Relaxed crystal structures

GdBi4O8 (Cm), relaxed in r2SCAN:
{"group": "Cm", "cell": {"a": 13.499, "b": 3.713, "c": 9.882, "beta": 120.76}, "sites": [["Gd", "2a", 0, 0, 0], ["Bi", "2a", 0.1596, 0, 0.745], ["Bi", "2a", 0.3866, 0, 0.6293], ["Bi", "2a", 0.5451, 0, 0.359], ["Bi", "2a", 0.7721, 0, 0.1842], ["O", "2a", 0.1568, 0, 0.5128], ["O", "2a", 0.1887, 0, 0.0297], ["O", "2a", 0.3491, 0, 0.3372], ["O", "2a", 0.3925, 0, 0.8593], ["O", "2a", 0.5654, 0, 0.6393], ["O", "2a", 0.6041, 0, 0.1789], ["O", "2a", 0.9311, 0, 0.1724], ["O", "2a", 0.9808, 0, 0.7396]]}

Ca3Gd2Bi3 (P63/mcm), relaxed in r2SCAN:
{"group": "P6_3/mcm", "cell": {"a": 9.356, "c": 6.691}, "sites": [["Ca", "6g", 0.2606, 0, 0.25], ["Gd", "4d", "1/3", "2/3", 0], ["Bi", "6g", 0.6186, 0, 0.25]]}

Ca4GdBi3 (P-31m), relaxed in r2SCAN:
{"group": "P-31m", "cell": {"a": 9.25, "c": 6.935}, "sites": [["Gd", "2c", "1/3", "2/3", 0], ["Ca", "2d", "1/3", "2/3", 0.5], ["Ca", "6k", 0.2539, 0, 0.2478], ["Bi", "6k", 0.6133, 0, 0.2467]]}

Ca4GdBi3 (P-6c2), relaxed in r2SCAN:
{"group": "P-6c2", "cell": {"a": 9.274, "c": 6.888}, "sites": [["Gd", "2c", "1/3", "2/3", 0], ["Ca", "2e", "2/3", "1/3", 0], ["Ca", "6k", 0.2514, -0.0008, 0.25], ["Bi", "6k", 0.6134, 0.9994, 0.25]]}

GdBi (Fm-3m), relaxed in r2SCAN:
{"group": "Fm-3m", "cell": {"a": 6.382}, "sites": [["Gd", "4a", 0, 0, 0], ["Bi", "4b", 0.5, 0.5, 0.5]]}

Gd5Bi3 (P63/mcm), relaxed in r2SCAN:
{"group": "P6_3/mcm", "cell": {"a": 9.3, "c": 6.453}, "sites": [["Gd", "6g", 0.2511, 0, 0.25], ["Gd", "4d", "1/3", "2/3", 0], ["Bi", "6g", 0.6144, 0, 0.25]]}

GdBi (P4/mmm), relaxed in r2SCAN:
{"group": "P4/mmm", "cell": {"a": 3.766, "c": 4.154}, "sites": [["Gd", "1a", 0, 0, 0], ["Bi", "1d", 0.5, 0.5, 0.5]]}
